Relaxed structures from a DFT study of gaseous FeCl(CO)4; name: tetracarbonylchloroiron

They can include metastable forms and fragments. An ion may have rearranged or come apart. Learned potentials proposed many of the starting structures.

The neutral form of FeCl(CO)4 (4 C, 1 Cl, 1 Fe and 4 O atoms, doublet), relaxed in ωB97X-D3(BJ):
10
pbc="F F F"
Fe -0.124 -0.023 0.27
Cl -1.079 -1.447 1.718
C -1.868 0.349 -0.256
O -2.94 0.543 -0.548
C 0.329 -1.007 -1.277
O 0.586 -1.631 -2.184
C 1.444 -0.41 1.189
O 2.371 -0.679 1.773
C 0.458 1.635 -0.196
O 0.822 2.67 -0.49

The cation of FeCl(CO)4 (4 C, 1 Cl, 1 Fe and 4 O atoms, charge +1, singlet), relaxed in ωB97X-D3(BJ):
10
pbc="F F F"
Fe -0.154 0.012 0.361
Cl -1.046 -1.442 1.66
C -1.944 0.323 -0.254
O -3.006 0.452 -0.577
C 0.3 -0.898 -1.17
O 0.553 -1.508 -2.074
C 1.49 -0.461 1.23
O 2.415 -0.786 1.765
C 0.503 1.661 -0.287
O 0.888 2.646 -0.654

The anion of FeCl(CO)4 (4 C, 1 Cl, 1 Fe and 4 O atoms, charge -1, singlet), relaxed in ωB97X-D3(BJ):
10
pbc="F F F"
Fe -0.022 0.146 -0.012
Cl -0.385 2.474 -0.205
C -0.7 0.001 -1.67
O -1.135 -0.079 -2.73
C 1.718 0.536 0.211
O 2.827 0.797 0.352
C -1.129 0.187 1.403
O -1.837 0.226 2.306
C 0.245 -1.576 0.128
O 0.42 -2.711 0.217
